Relaxed crystal structures

Ti2Al2C3O (P-3m1), relaxed in r2SCAN:
{"group": "P-3m1", "cell": {"a": 3.108, "c": 10.313}, "sites": [["C", "1a", 0, 0, 0], ["Ti", "2d", "1/3", "2/3", 0.1211], ["C", "2d", "2/3", "1/3", 0.2446], ["Al", "2c", 0, 0, 0.338], ["O", "1b", 0, 0, 0.5]]}

AlSi3C3N (R3m), relaxed in r2SCAN:
{"group": "R3m", "cell": {"a": 3.082, "c": 30.246}, "sites": [["Al", "3a", 0, 0, 0], ["C", "3a", 0, 0, 0.0652], ["Si", "3a", 0, 0, 0.4182], ["C", "3a", 0, 0, 0.4816], ["Si", "3a", 0, 0, 0.8348], ["C", "3a", 0, 0, 0.8982], ["Si", "3a", 0, 0, 0.2513], ["N", "3a", 0, 0, 0.3101]]}

TiAlSi2C3N (P3m1), relaxed in r2SCAN:
{"group": "P3m1", "cell": {"a": 3.087, "c": 10.146}, "sites": [["Al", "1a", 0, 0, 0], ["C", "1a", 0, 0, 0.1946], ["Si", "1b", "1/3", "2/3", 0.2532], ["C", "1b", "1/3", "2/3", 0.442], ["Si", "1a", 0, 0, 0.5006], ["N", "1a", 0, 0, 0.6749], ["Ti", "1c", "2/3", "1/3", 0.7765], ["C", "1b", "1/3", "2/3", 0.9069]]}

Sc3AlN4 (R-3m), relaxed in r2SCAN:
{"group": "R-3m", "cell": {"a": 3.111, "c": 30.348}, "sites": [["Al", "3a", 0, 0, 0], ["Sc", "3b", 0, 0, 0.5], ["Sc", "6c", 0, 0, 0.2531], ["N", "6c", 0, 0, 0.3704], ["N", "6c", 0, 0, 0.1235]]}
